Relaxed structures: amorphous SiO2/HfO2 with an oxide layer of 75% Dy and 25% Bi

Each slab has the added oxide between SiO2 below and HfO2 above. Learned potentials melted, quenched and relaxed it. DFT then relaxed only its middle, for up to 12 steps.

A slab (Bi2Dy6Hf24O108Si24), relaxed in r2SCAN:
164
Lattice="10.5 0 0 0 10.5 0 0 0 29" pbc="T T F"
O 4.016 4.548 5.212
O 1.372 5.433 5.331
O 9.2 5.596 5.284
O 5.059 8.904 5.293
O 6.581 5.103 5.418
O 3.246 7.139 5.391
O 7.426 7.683 5.457
O 7.062 10.428 5.53
O 5.934 2.507 5.576
O 8.515 2.015 5.679
O 2.529 9.743 5.67
Si 2.9 5.617 5.799
O 0.161 3.307 5.852
Si 5.436 4.038 5.883
Si 7.759 6.128 5.866
O 0.315 0.647 5.982
Si 0.003 4.905 6.005
Si 3.629 8.592 5.963
Si 6.535 8.962 5.959
Si 7.073 1.446 6.109
Si 9.963 1.967 6.382
Si 1.467 10.311 6.755
O 2.956 5.472 7.425
O 5.168 4.098 7.499
O 7.894 6.068 7.477
O 0.84 8.974 7.473
O 10.377 5.223 7.604
O 3.792 8.636 7.599
O 6.391 8.9 7.598
O 7.075 1.338 7.728
O 2.117 0.875 7.829
O 9.82 1.981 8.002
O 5.305 6.587 7.958
Si 4.356 5.309 8.223
O 4.625 1.343 8.307
Si 5.158 8.145 8.34
Si 9.157 5.873 8.457
O 9.442 7.522 8.583
Si 0.113 8.566 8.893
Si 3.141 1.395 8.996
Si 6.116 1.364 9.05
Si 10.158 1.14 9.286
O 9.978 10.08 9.269
O 2.734 2.929 9.436
O 4.181 5.119 9.774
O 9.24 5.25 9.899
O 4.857 8.203 9.9
O 6.347 0.015 9.963
O 6.354 2.566 10.091
O 0.912 7.947 10.13
O 2.914 0.538 10.366
Si 3.39 3.941 10.523
O 0.03 1.882 10.578
Dy 0.221 6.136 11.162
O 2.307 4.907 11.365
O 4.416 3.217 11.478
Si 4.618 8.209 11.467
Si 6.756 10.326 11.55
Si 6.017 2.845 11.789
O 8.31 10.159 11.796
Si 2.757 0.063 11.929
O 7.24 3.944 12.003
O 3.314 9.017 11.95
O 4.31 6.746 12.127
O 5.936 8.947 12.084
O 6.243 1.233 12.271
Dy 9.881 0.919 12.489
Si 2.98 5.873 12.602
O 1.28 10.293 12.569
O 9.218 5.736 12.668
O 3.573 0.862 13.038
Si 8.468 4.326 13.005
O 1.742 6.826 12.99
O 9.463 3.012 13.105
O 5.549 3.131 13.576
O 3.413 4.813 13.688
Dy 1.952 8.677 14.225
Si 4.81 4.362 14.432
O 6.372 10.029 14.494
O 9.491 0.836 14.592
Bi 5.058 1.183 14.586
O 8.196 4.428 14.631
O 5.666 5.687 14.575
Dy 5.811 7.814 14.762
Bi 9.395 6.527 15.249
Hf 9.237 2.729 15.288
O 3.8 8.438 15.261
O 7.858 7.987 15.583
O 0.364 8.137 15.559
O 4.265 3.499 15.69
O 0.531 3.128 15.84
Dy 8.062 10.371 15.817
O 7.301 2.029 15.978
O 9.398 1.556 17.349
O 5.82 7.081 17.327
O 9.265 6.779 17.421
O 1.984 9.599 17.448
O 6.228 9.666 17.364
O 9.067 4.059 17.483
O 2.134 7.002 17.468
Dy 3.896 8.271 17.543
Hf 3.972 3.272 17.646
O 2.2 4.338 17.621
O 5.851 4.311 17.612
O 9.185 9.394 17.569
Hf 0.639 2.909 17.819
Hf 0.504 8.149 17.754
O 2.529 1.822 17.905
Hf 7.327 2.894 17.87
Hf 7.531 8.036 17.86
O 5.329 1.808 18.103
Hf 2.114 0.234 19.065
Hf 5.908 0.179 19.075
Hf 9.31 0.327 19.05
Hf 9.231 5.416 19.057
Hf 2.214 5.705 19.073
Hf 5.707 5.666 19.072
O 7.578 1.404 19.235
O 3.998 6.764 19.232
O 0.475 1.451 19.333
O 0.41 6.722 19.287
O 7.516 6.659 19.307
O 4.015 9.787 19.367
O 0.423 4.176 19.49
O 4.027 4.205 19.51
O 0.479 9.411 19.511
O 7.521 4.149 19.576
O 7.517 9.35 19.557
O 2.248 0.091 21.201
O 5.751 0.09 21.198
O 9.248 0.09 21.203
O 2.249 5.339 21.189
O 5.751 5.34 21.188
O 9.25 5.339 21.188
O 2.25 2.81 21.388
O 5.747 2.811 21.389
O 9.248 2.811 21.39
O 2.249 8.065 21.393
O 5.748 8.063 21.392
O 9.249 8.064 21.393
Hf 0.499 3.925 21.67
Hf 3.998 3.924 21.672
Hf 7.497 3.926 21.671
Hf 0.499 9.178 21.685
Hf 4 9.176 21.683
Hf 7.499 9.178 21.684
Hf 2.249 1.341 22.783
Hf 5.748 1.339 22.782
Hf 9.247 1.343 22.784
Hf 2.248 6.586 22.775
Hf 5.748 6.586 22.775
Hf 9.248 6.585 22.775
O 0.498 5.29 23.145
O 4 5.29 23.145
O 7.501 5.291 23.145
O 0.5 0.045 23.16
O 4.003 0.043 23.157
O 7.497 0.044 23.159
O 0.499 2.487 23.2
O 3.997 2.485 23.203
O 7.496 2.486 23.201
O 0.499 7.731 23.204
O 3.997 7.731 23.205
O 7.496 7.731 23.204

A slab (Bi2Dy6Hf24O108Si24), relaxed in r2SCAN:
164
Lattice="10.5 0 0 0 10.5 0 0 0 29" pbc="T T F"
O 4.233 2.712 5.13
O 6.726 3.791 5.06
O 1.91 1.123 5.519
O 9.252 4.657 5.556
Si 5.255 3.833 5.745
O 4.84 5.424 5.723
O 0.233 6.815 5.873
O 0.331 9.541 5.895
Si 3.357 1.663 6.046
Si 7.985 3.82 6.088
O 4.16 0.255 6.274
O 8.543 8.26 6.348
O 8.288 2.269 6.406
Si 10.364 5.351 6.511
Si 10.164 8.204 6.508
Si 1.011 0.326 6.621
O 1.026 4.237 6.654
O 6.202 9.382 6.747
O 4.175 7.852 6.88
Si 4.406 6.244 7.089
Si 4.647 9.438 7.127
O 10.489 1.35 7.326
O 2.946 2.609 7.327
O 5.408 3.419 7.341
Si 7.622 9.087 7.401
O 7.623 4.59 7.478
O 3.037 5.492 7.48
Si 8.918 1.454 7.644
Si 2.288 4.052 7.655
O 8.337 10.475 7.738
O 1.908 10.267 7.845
O 9.9 5.67 8.043
O 10.433 8.205 8.122
Si 6.268 4.406 8.331
O 5.475 5.844 8.298
O 4.267 9.809 8.668
O 7.386 8.302 8.786
O 8.599 2.178 9.042
Si 10.288 6.881 9.049
O 1.82 3.933 9.203
Si 2.802 10.179 9.16
O 6.386 3.923 9.83
O 1.089 6.4 9.892
O 2.862 1.036 10.074
O 2.345 8.922 10.066
O 9.13 7.053 10.186
Si 7.811 7.988 10.293
Si 1.378 4.87 10.429
Dy 7.937 3.041 10.807
O 10.366 4.314 10.976
O 6.686 7.197 11.145
O 8.204 9.383 11.08
O 0.248 9.045 11.516
Si 1.837 8.897 11.573
Si 2.815 1.269 11.66
O 2.382 4.86 11.653
O 1.525 2.118 12.114
Si 9.411 9.688 12.112
O 9.67 0.806 12.294
O 2.478 10.278 12.276
O 4.176 1.79 12.367
O 8.266 4.648 12.53
Si 9.866 4.659 12.489
Si 5.885 7.272 12.547
O 4.967 8.609 12.515
O 6.886 2.168 12.611
O 2.342 7.827 12.62
Si 0.274 1.727 13.087
O 0.208 5.86 13.15
O 4.953 6.038 13.119
Si 5.528 1.649 13.284
O 10.051 3.206 13.355
Dy 2.622 5.877 13.493
O 9.092 8.994 13.53
O 6.879 7.371 13.861
O 5.582 0.205 13.979
Bi 3.73 9.28 14.05
O 0.699 1.268 14.545
Dy 7.804 3.443 14.508
Hf 9.729 7.172 14.536
O 5.478 2.689 14.612
Dy 7.316 9.611 14.903
O 3.545 7.298 14.979
Hf 5.435 6.476 15.207
O 9.175 5.383 15.277
O 0.864 7.741 15.296
O 8.038 1.192 15.367
O 4.043 4.738 15.361
Bi 0.885 3.176 15.75
Si 4.407 3.208 15.718
O 3.035 2.314 15.808
O 6.684 5.037 15.818
O 8.556 8.055 15.944
O 5.675 8.417 15.883
O 1.792 5.307 16.529
O 8.648 3.335 16.658
Dy 2.334 7.627 16.86
Hf 8.197 5.16 17.136
Hf 8.587 1.312 17.265
O 4.853 3.145 17.333
O 3.665 9.645 17.29
O 0.155 2.106 17.423
O 7.164 9.975 17.449
O 4.582 6.477 17.46
O 9.752 10.136 17.693
Hf 3.228 4.843 17.799
O 9.561 6.506 17.838
Hf 5.44 8.925 17.819
Dy 3.295 1.234 17.945
Hf 8.671 8.419 17.852
O 6.969 7.421 18.242
O 2.3 3.25 18.499
O 1.161 8.37 18.497
O 7.321 1.953 18.608
O 6.987 4.778 18.805
O 2.268 6.172 18.918
Hf 5.859 2.963 19.266
Hf 5.659 6.316 19.329
Hf 0.405 6.528 19.34
O 1.796 0.897 19.395
Hf 0.577 2.742 19.352
Hf 0.433 10.009 19.353
O 4.622 1.41 19.614
O 4.785 8.125 19.642
O 10.182 4.591 19.669
O 4.49 4.665 19.708
O 9.753 1.231 19.807
O 9.598 8.236 19.814
O 0.515 2.941 21.424
O 5.765 2.944 21.424
O 0.513 6.431 21.425
O 5.764 6.434 21.425
O 0.511 9.932 21.422
O 5.761 9.937 21.42
O 3.238 2.934 21.624
O 8.486 2.935 21.618
O 3.235 6.432 21.625
O 8.485 6.434 21.622
O 3.233 9.93 21.618
O 8.484 9.935 21.612
Hf 4.347 1.182 21.906
Hf 9.599 1.185 21.904
Hf 4.352 4.684 21.912
Hf 9.602 4.685 21.908
Hf 4.347 8.182 21.908
Hf 9.598 8.184 21.905
Hf 1.763 2.931 23.011
Hf 7.013 2.933 23.008
Hf 1.761 6.429 23.013
Hf 7.013 6.434 23.011
Hf 1.76 9.928 23.009
Hf 7.012 9.934 23.004
O 0.465 1.185 23.378
O 2.905 1.176 23.431
O 5.716 1.187 23.377
O 8.157 1.182 23.429
O 0.468 4.684 23.386
O 2.911 4.68 23.438
O 5.719 4.687 23.387
O 8.161 4.682 23.431
O 0.464 8.181 23.381
O 2.906 8.181 23.436
O 5.717 8.188 23.379
O 8.157 8.187 23.43

A slab (Bi2Dy6Hf24O108Si24), relaxed in r2SCAN:
164
Lattice="10.5 0 0 0 10.5 0 0 0 30" pbc="T T F"
O 2.177 1.953 5.282
O 4.917 3.121 5.543
O 10.025 1.533 5.699
O 7.594 2.522 5.796
O 1.139 9.95 5.801
O 7.888 10.375 5.928
Si 1.027 1.058 6.06
Si 3.613 2.255 6.054
O 4.228 0.771 6.228
Si 8.544 1.323 6.344
O 7.317 7.693 6.326
Si 6.32 3.353 6.38
O 6.665 4.953 6.388
O 0.892 7.412 6.54
O 9.104 5.886 6.661
O 3.289 8.769 6.679
Si 1.653 8.799 6.849
O 0.946 4.78 6.882
Si 7.343 9.203 6.929
Si 7.544 6.204 6.968
Si 0.102 6.146 7.19
Si 4.272 9.977 7.198
O 5.803 9.532 7.32
O 3.107 3.1 7.354
O 1.308 1.248 7.665
O 6.145 2.661 7.859
Si 2.081 4.221 7.89
O 8.712 1.345 7.989
O 3.034 5.487 8.245
O 8.376 9.32 8.209
O 1.35 9.315 8.39
O 7.179 6.339 8.547
O 3.615 0.023 8.583
Si 2.012 0.276 8.777
O 10.498 6.438 8.77
Si 8.544 0.18 9.113
O 1.081 3.996 9.185
O 5.172 4.574 9.202
Si 5.702 3.056 9.382
Si 4.109 5.715 9.394
O 4.94 7.124 9.556
Si 0.073 5.148 9.842
O 7.096 0.373 9.878
Si 6.573 6.943 9.854
O 4.482 2.232 10.031
O 2.097 1.03 10.241
O 9.634 0.041 10.297
O 9.082 4.692 10.268
O 7.106 8.329 10.328
O 6.966 3.233 10.37
O 3.42 5.763 10.852
Si 3.224 1.95 11.046
O 6.78 5.863 11.037
Si 6.724 9.769 11.038
Si 7.693 4.481 11.113
O 0.815 5.476 11.243
O 2.512 3.381 11.441
O 5.244 9.65 11.544
Si 2.293 4.95 11.73
Dy 4.298 7.8 11.909
Si 9.39 10.309 11.949
O 7.849 9.838 12.185
O 2.444 8.465 12.334
O 3.768 1.378 12.441
O 10.355 9.096 12.449
O 7.749 4.286 12.695
O 9.504 1.185 12.757
O 2.414 5.576 13.163
Si 1.238 8.859 13.32
O 6.281 1.871 13.393
Si 4.708 1.803 13.744
O 4.926 6.801 13.759
O 9.998 3.511 13.939
Hf 8.025 2.672 14.061
O 1.473 10.259 14.07
O 4.147 3.309 14.197
Dy 0.286 5.442 14.251
O 8.851 6.564 14.343
Dy 6.862 5.699 14.433
O 1.208 7.641 14.44
Dy 0.334 1.579 14.494
Hf 3.237 6.725 14.91
O 4.492 0.81 15.004
O 7.16 3.816 15.389
O 2.073 2.298 15.485
Si 3.128 3.504 15.492
O 2.302 4.909 15.475
O 8.97 1.669 15.58
O 3.72 8.54 15.681
Bi 2.789 10.492 16.1
Bi 9.282 7.55 16.236
O 0.04 5.888 16.398
O 4.352 6.159 16.479
O 7.236 6.693 16.489
O 4.044 3.472 16.817
Dy 5.458 8.054 16.965
Dy 5.628 2.075 17.5
O 4.208 0.45 17.629
O 0.302 0.823 17.598
Hf 9.195 1.935 17.637
O 7.49 0.889 17.684
O 9.128 3.975 18.065
Hf 3.844 5.068 18.23
Hf 0.544 5.21 18.305
Hf 7.424 5.313 18.316
O 2.196 6.574 18.293
O 2.074 4.056 18.447
O 5.89 4.066 18.441
O 9.139 6.705 18.38
O 5.663 6.609 18.548
O 5.799 9.231 18.852
O 2.221 9.314 18.857
O 9.194 9.394 19.046
Hf 0.554 10.423 19.452
Hf 7.46 10.403 19.541
O 9.16 1.434 19.65
Hf 3.869 10.424 19.552
O 5.672 1.314 19.66
O 2.236 1.196 19.794
Hf 2.231 7.461 20.098
O 0.401 5.854 20.238
Hf 9.239 7.582 20.204
O 3.873 5.785 20.254
O 7.507 5.82 20.255
Hf 5.713 7.549 20.282
O 0.521 8.488 20.511
O 3.952 8.512 20.518
O 7.454 8.502 20.623
O 0.452 3.166 21.209
O 3.953 3.159 21.209
O 7.459 3.167 21.223
O 0.362 0.6 21.446
O 4.021 0.631 21.493
O 7.461 0.623 21.458
Hf 2.204 2.163 21.629
Hf 5.698 2.169 21.631
Hf 9.209 2.171 21.655
O 2.186 6.588 22.059
O 5.688 6.587 22.053
O 9.2 6.584 22.058
Hf 0.458 5.05 22.257
Hf 3.958 5.054 22.256
Hf 7.463 5.051 22.255
O 2.191 9.158 22.735
O 5.696 9.16 22.724
O 9.191 9.154 22.738
O 2.207 4.065 22.754
O 5.708 4.067 22.753
O 9.207 4.061 22.763
Hf 0.437 10.257 23.283
Hf 3.938 10.259 23.273
Hf 7.439 10.259 23.284
O 2.197 1.095 23.438
O 5.695 1.095 23.44
O 9.198 1.091 23.456
Hf 2.194 7.49 23.864
Hf 5.694 7.495 23.859
Hf 9.197 7.487 23.866
O 0.448 6.236 24.003
O 3.947 6.24 23.996
O 7.448 6.242 23.994
O 0.443 8.677 24.584
O 3.95 8.681 24.576
O 7.437 8.68 24.584

A slab (Bi2Dy6Hf24O108Si24), relaxed in r2SCAN:
164
Lattice="10.5 0 0 0 10.5 0 0 0 29" pbc="T T F"
O 7.251 0.693 5.183
O 0.292 7.362 5.214
O 4.544 0.043 5.267
O 1.915 9.595 5.338
O 9.718 9.804 5.299
O 3.735 7.748 5.408
O 0.119 4.393 5.631
O 5.562 2.706 5.657
Si 5.759 1.071 5.82
Si 0.486 8.895 5.783
Si 3.477 9.357 5.789
Si 8.717 0.44 5.915
O 9.642 1.796 5.913
O 4.323 5.068 5.913
Si 0.344 5.976 6.11
Si 3.5 6.407 6.37
Si 5.507 4.121 6.529
Si 10.071 3.192 6.625
O 1.92 6.02 6.588
O 6.832 5.11 6.66
O 9.479 6.137 7.04
O 5.866 0.78 7.416
O 8.721 3.647 7.39
O 0.529 8.757 7.417
O 3.595 9.379 7.417
O 8.28 10.356 7.386
Si 8.234 5.179 7.527
O 0.654 3.058 7.842
O 4.152 6.838 7.797
O 6.113 8.684 7.803
O 5.189 3.599 8.037
Si 6.819 10.139 8.069
Si 4.563 8.34 8.221
O 0.574 0.648 8.413
Si 0.458 9.596 8.789
Si 0.162 2.057 9.111
O 8.026 5.666 9.106
Si 4.622 3.176 9.463
O 9.572 9.17 9.473
O 3.128 3.776 9.639
O 7.043 10.495 9.629
O 9.116 1.784 9.717
O 4.594 1.64 9.845
O 4.405 8.564 9.803
O 1.632 9.051 9.755
O 0.956 2.561 10.4
O 5.548 3.999 10.522
Si 8.029 0.883 10.572
Si 8.38 6.066 10.65
Si 2.217 3.45 10.929
O 8.266 7.654 11.05
Si 9.321 8.884 11.035
O 9.848 5.615 11.119
O 5.062 6.52 11.319
Si 4.398 7.98 11.299
O 1.782 4.936 11.435
Si 1.715 9.029 11.39
O 7.057 1.672 11.626
Si 5.774 5.098 11.625
O 8.755 10.3 11.584
O 7.37 5.356 11.7
Dy 4.188 0.877 11.751
O 2.808 7.787 11.802
O 0.2 8.566 11.825
O 2.324 10.408 11.834
O 2.885 2.692 12.196
O 5.069 9.117 12.227
Si 0.408 5.17 12.252
O 0.024 3.774 12.984
O 5.321 4.541 13.074
O 0.769 6.179 13.477
Bi 7.241 1.806 13.72
O 5.135 1.35 13.772
Hf 2.45 7.101 14.045
O 4.609 6.915 14.144
O 1.815 8.891 14.056
Dy 5.811 8.804 14.299
O 7.576 10.283 14.28
Bi 1.555 3.273 14.395
Si 4.847 5.292 14.452
O 3.251 4.903 14.699
Si 4.706 1.052 15.389
O 6.141 5.133 15.435
O 4.471 9.95 15.421
O 10.165 0.424 15.715
O 10.115 3.557 15.68
O 3.339 1.736 15.942
Dy 8.28 4.691 15.879
O 6.123 1.653 15.997
O 2.455 7.376 16.042
Dy 1.431 9.484 16.019
Hf 8.574 9.751 15.978
O 7.103 8.278 16.071
O 9.955 8.312 16.468
Dy 10.115 2.109 17.335
O 7.999 3.289 17.466
O 8.145 0.421 17.618
O 1.529 3.137 17.712
O 8.437 5.982 17.682
O 1.414 0.53 17.775
O 4.601 5.719 17.766
Dy 6.3 7.127 17.81
O 4.762 3.107 17.9
O 1.139 5.767 17.874
Hf 2.951 6.856 17.907
O 4.817 0.591 17.965
Hf 6.423 1.998 18.035
Hf 3.077 1.911 18.086
Hf 10.19 7.135 18.161
O 1.522 8.329 18.389
O 4.304 8.281 18.374
O 6.732 8.772 19.177
O 9.94 3.456 19.298
O 9.748 8.718 19.328
Hf 1.266 4.368 19.366
Hf 4.764 4.503 19.399
Hf 8.251 4.576 19.354
Hf 4.927 9.82 19.413
Hf 1.087 9.984 19.432
Hf 8.254 10.029 19.469
O 6.584 3.399 19.593
O 3.029 3.277 19.711
O 2.988 0.394 19.825
O 9.993 0.711 19.848
O 2.959 5.886 19.83
O 6.497 5.917 19.782
O 6.554 0.755 19.854
O 9.934 5.975 19.884
O 1.246 4.755 21.52
O 4.745 4.753 21.517
O 8.243 4.756 21.52
O 1.247 10.006 21.517
O 4.744 10.002 21.518
O 8.243 10.005 21.515
O 1.246 2.032 21.712
O 4.745 2.029 21.713
O 8.244 2.032 21.712
O 1.244 7.281 21.711
O 4.745 7.278 21.712
O 8.244 7.28 21.712
Hf 2.994 0.915 22.003
Hf 6.494 0.915 22.003
Hf 9.995 0.918 21.999
Hf 2.993 6.165 22.001
Hf 6.494 6.165 22.003
Hf 9.994 6.166 22.003
Hf 1.246 3.501 23.103
Hf 4.745 3.5 23.101
Hf 8.245 3.501 23.103
Hf 4.745 8.748 23.102
Hf 1.246 8.751 23.099
Hf 8.245 8.751 23.099
O 2.995 2.351 23.53
O 6.495 2.351 23.529
O 9.995 2.353 23.527
O 2.995 4.792 23.474
O 6.492 4.792 23.475
O 9.994 4.794 23.476
O 2.994 7.6 23.526
O 6.495 7.601 23.528
O 9.995 7.604 23.527
O 2.994 10.041 23.475
O 6.495 10.042 23.474
O 9.994 10.044 23.469

A slab (Bi2Dy6Hf24O108Si24), relaxed in r2SCAN:
164
Lattice="10.5 0 0 0 10.5 0 0 0 29" pbc="T T F"
O 6.674 5.241 5.072
O 9.338 4.465 5.213
O 5.724 2.921 5.316
O 8.583 6.984 5.302
O 5.652 0.36 5.446
O 3.814 4.537 5.527
O 0.122 8.522 5.544
O 7.84 9.416 5.54
O 0.932 2.723 5.589
Si 8.158 5.497 5.702
O 5.369 8.294 5.692
O 1.144 0.239 5.787
Si 5.435 4.437 5.771
O 3.397 1.702 5.88
O 3.029 6.829 5.908
Si 9.041 8.372 5.958
Si 5.002 1.686 6.062
Si 6.322 9.556 6.106
Si 0.051 3.935 6.167
Si 1.845 1.586 6.289
O 1.177 5.092 6.389
O 2.973 9.179 6.433
Si 1.333 9.261 6.391
Si 2.759 5.348 6.49
Si 4.019 7.942 6.524
O 5.596 4.886 7.333
O 8.157 5.403 7.329
O 5.412 1.902 7.607
O 9.838 3.473 7.561
O 8.956 8.503 7.58
O 6.14 9.698 7.724
O 1.737 1.59 7.909
O 0.969 8.95 7.947
O 4.577 7.365 7.961
O 3.217 5.222 8.073
Si 8.679 4.283 8.38
Si 4.744 5.787 8.386
O 9.903 0.354 8.642
Si 9.995 9.21 8.592
O 7.448 3.324 8.838
Si 6.16 2.304 8.997
Si 0.72 1.286 9.136
O 1.268 6.514 9.252
Si 5.841 9.952 9.312
O 6.579 0.87 9.637
O 9.293 5.298 9.589
O 4.22 10.022 9.59
O 0.339 2.681 9.77
O 5.324 5.771 9.865
Si 10.258 6.57 9.899
O 9.782 8.137 9.852
O 5.08 2.96 10.004
O 1.63 0.288 10.063
O 6.456 8.882 10.396
Si 2.899 9.959 10.556
Si 1.96 6.89 10.705
O 2.425 8.407 10.758
O 3.134 5.977 11.289
Si 4.767 5.868 11.387
O 0.48 6.395 11.443
Si 4.519 3.026 11.542
O 2.941 3 11.645
Dy 0.861 3.308 11.672
O 10.287 1.52 12.024
Si 6.345 8.508 11.994
O 3.283 10.485 12.031
O 5.103 4.473 12.125
O 5.426 7.146 12.103
O 5.189 1.821 12.415
O 7.737 8.219 12.783
O 5.668 9.741 12.809
Si 4.535 0.42 12.963
Bi 8.999 6.39 13.373
Si 9.73 1.787 13.49
O 8.117 1.424 13.694
O 10.21 3.358 13.751
O 10.136 7.916 14.112
O 4.066 0.571 14.477
O 10.396 0.668 14.469
Dy 8.659 9.697 14.49
Bi 6.975 2.831 14.952
O 9.004 5.862 15.396
Dy 1.808 0.439 15.483
O 7.086 9.277 15.903
Dy 0.131 3.87 16.016
O 1.222 5.784 15.983
O 1.924 2.422 16.112
O 8.67 2.745 16.081
Hf 10.413 7.289 16.157
O 9.663 9.193 16.344
O 2.99 9.337 16.268
Dy 5.147 10.209 16.311
O 6.353 1.593 16.447
O 1.276 0.42 17.796
O 6.621 4.175 17.824
O 9.205 7.183 17.845
O 1.193 7.743 17.783
Hf 8.042 9.152 17.755
O 3.818 3.896 17.918
Dy 2.497 5.771 17.944
O 3.845 0.635 17.951
O 8.849 0.596 18.043
O 1.212 3.939 17.969
O 9.175 4.165 18.032
O 3.877 7.567 17.997
Hf 2.453 2.32 18.149
Hf 7.893 2.428 18.06
Hf 2.572 9.237 18.245
O 6.742 7.527 18.266
O 6.279 10.049 18.403
Hf 7.745 5.745 18.473
Hf 10.386 0.489 19.432
O 6.324 2.213 19.405
Hf 5.146 3.978 19.404
Hf 5.105 7.362 19.517
Hf 10.476 7.545 19.542
Hf 5.085 0.627 19.552
Hf 10.482 4.031 19.577
O 1.046 5.835 19.649
O 1.059 2.179 19.687
O 9.009 9.159 19.794
O 1.101 9.289 19.785
O 9.031 2.349 19.907
O 3.841 5.747 19.913
O 6.313 5.654 19.868
O 3.981 9.262 19.939
O 3.789 2.289 19.962
O 9.033 5.8 20.037
O 4.955 0.504 21.622
O 10.207 0.512 21.626
O 4.949 4.007 21.617
O 10.2 4.021 21.623
O 4.957 7.503 21.625
O 10.209 7.527 21.634
O 2.426 0.511 21.818
O 7.676 0.511 21.822
O 2.42 4.01 21.809
O 7.672 4.017 21.816
O 2.427 7.513 21.821
O 7.678 7.515 21.828
Hf 3.536 2.261 22.099
Hf 8.786 2.266 22.103
Hf 3.54 5.76 22.1
Hf 8.79 5.765 22.113
Hf 3.542 9.261 22.105
Hf 8.794 9.266 22.117
Hf 0.953 0.514 23.211
Hf 6.202 0.509 23.209
Hf 0.952 4.014 23.206
Hf 6.198 4.01 23.205
Hf 0.958 7.515 23.216
Hf 6.203 7.508 23.213
O 2.096 2.265 23.628
O 4.901 2.26 23.575
O 7.343 2.262 23.628
O 10.152 2.273 23.577
O 2.102 5.76 23.627
O 4.905 5.753 23.578
O 7.348 5.758 23.637
O 10.159 5.769 23.586
O 2.101 9.266 23.634
O 4.906 9.257 23.583
O 7.348 9.262 23.639
O 10.158 9.273 23.597

A slab (Bi2Dy6Hf24O108Si24), relaxed in r2SCAN:
164
Lattice="10.5 0 0 0 10.5 0 0 0 29" pbc="T T F"
O 9.456 5.36 5.182
O 6.75 5.894 5.203
O 4.896 7.964 5.178
O 4.37 0.25 5.478
O 0.571 7.324 5.478
O 1.628 4.806 5.564
O 4.18 5.397 5.636
O 2.514 9.02 5.579
Si 5.356 6.507 5.797
O 6.089 2.103 5.945
O 3.513 2.834 5.923
Si 0.357 5.767 5.917
Si 4.083 9.208 5.902
O 0.042 10.028 5.932
Si 8.049 5.33 6.009
Si 1.043 8.726 6.139
Si 3.06 4.377 6.237
Si 4.574 1.642 6.296
O 7.927 3.803 6.517
O 8.487 1.21 6.714
Si 7.349 2.369 6.925
Si 9.803 0.37 7.136
O 8.207 6.273 7.329
O 5.62 6.753 7.379
O 0.142 5.611 7.538
O 4.476 9.098 7.483
O 1.114 8.47 7.731
O 0.369 1.413 7.841
O 4.504 1.344 7.901
O 2.906 4.525 7.86
Si 4.758 7.742 8.317
O 9.441 9.755 8.265
Si 9.351 6.058 8.443
O 6.78 2.412 8.461
O 3.315 7.041 8.483
Si 0.017 8.71 8.889
Si 1.327 1.459 9.13
Si 2.641 5.638 9.052
Si 5.497 1.674 9.156
O 9.548 7.446 9.19
O 2.214 2.755 9.337
O 2.292 0.146 9.41
O 8.975 4.882 9.458
O 1.332 6.117 9.796
O 5.454 7.865 9.794
O 6.084 0.441 10.039
O 4.699 2.59 10.241
O 3.49 4.865 10.297
O 0.506 9.045 10.38
O 0.461 1.156 10.515
Si 3.247 3.266 10.482
Si 1.415 10.342 10.806
Si 9.511 4.495 10.903
O 0.474 3.882 11.05
O 8.455 3.282 11.332
Si 5.697 7.8 11.413
Bi 2.354 7.646 11.498
Si 6.569 0.242 11.589
O 8.159 0.68 11.783
O 2.576 2.846 11.95
O 6.621 9.109 11.862
O 9.305 5.584 12.062
O 6.616 6.632 12.096
O 2.192 9.858 12.088
O 4.352 7.78 12.288
Si 8.81 2.03 12.369
Si 1.024 3.189 12.406
O 5.659 0.99 12.649
O 10.387 2.042 12.794
Dy 7.167 4.689 12.936
O 1.591 7.074 13.366
O 7.94 2.579 13.63
O 0.999 4.18 13.687
Hf 10.199 6.253 13.84
Dy 7.444 7.904 13.924
O 9.507 8.052 13.941
O 8.265 5.738 14.411
O 5.808 4.356 14.665
Dy 5.373 1.21 14.759
O 6.02 9.48 14.858
Dy 2.411 7.496 15.344
Bi 8.538 3.114 15.705
O 3.513 5.611 15.699
O 0.609 6.035 15.687
O 3.845 3.068 15.797
Dy 1.708 3.905 15.807
Si 4.694 4.455 15.803
O 3.87 0.362 16.026
O 7.154 1.482 16.035
O 0.006 2.306 15.99
O 6.744 7.427 16.126
Si 5.691 8.713 16.237
O 4.257 8.012 16.52
O 5.318 4.812 17.362
O 1.945 7.649 17.544
O 5.996 9.693 17.54
O 1.9 2.488 17.612
O 8.781 4.953 17.62
Hf 3.452 1.182 17.703
O 1.672 10.443 17.71
O 1.987 5.071 17.832
Hf 7.16 6.212 17.771
O 9.011 10.38 17.757
Hf 0.108 1.308 17.855
O 8.737 2.359 17.856
Dy 0.068 6.396 17.93
Hf 7.171 1.053 18.049
O 5.353 1.968 17.953
Hf 3.648 6.471 18.105
O 8.477 7.535 18.317
O 5.637 7.173 18.679
Hf 1.831 9.082 19.184
Hf 5.342 3.56 19.318
Hf 1.882 3.744 19.332
Hf 8.832 3.772 19.335
Hf 9.06 9.164 19.329
O 0.137 2.628 19.413
O 0.203 7.972 19.448
Hf 5.253 9.005 19.366
O 3.479 7.896 19.538
O 3.729 10.392 19.46
O 7.104 2.521 19.636
O 3.562 2.633 19.55
O 7.089 5.104 19.639
O 3.751 5.168 19.716
O 7.112 10.135 19.744
O 0.064 5.115 19.76
O 0.153 10.474 19.781
O 1.878 4 21.409
O 5.385 4.001 21.411
O 8.879 3.997 21.413
O 1.878 9.25 21.409
O 5.388 9.25 21.41
O 8.879 9.248 21.413
O 1.877 1.273 21.602
O 5.38 1.275 21.604
O 8.877 1.273 21.61
O 1.88 6.525 21.601
O 5.382 6.525 21.605
O 8.88 6.524 21.607
Hf 0.127 0.158 21.896
Hf 3.63 0.161 21.893
Hf 7.129 0.158 21.898
Hf 0.129 5.409 21.895
Hf 3.63 5.411 21.893
Hf 7.131 5.408 21.897
Hf 1.879 2.745 22.991
Hf 5.38 2.744 22.993
Hf 8.878 2.744 22.996
Hf 1.881 7.995 22.992
Hf 5.383 7.995 22.994
Hf 8.882 7.993 22.996
O 0.13 1.596 23.421
O 3.627 1.597 23.417
O 7.126 1.594 23.424
O 0.128 4.037 23.367
O 3.628 4.037 23.363
O 7.129 4.035 23.37
O 0.133 6.846 23.419
O 3.63 6.847 23.418
O 7.131 6.843 23.423
O 0.13 9.286 23.368
O 3.631 9.287 23.362
O 7.13 9.284 23.372
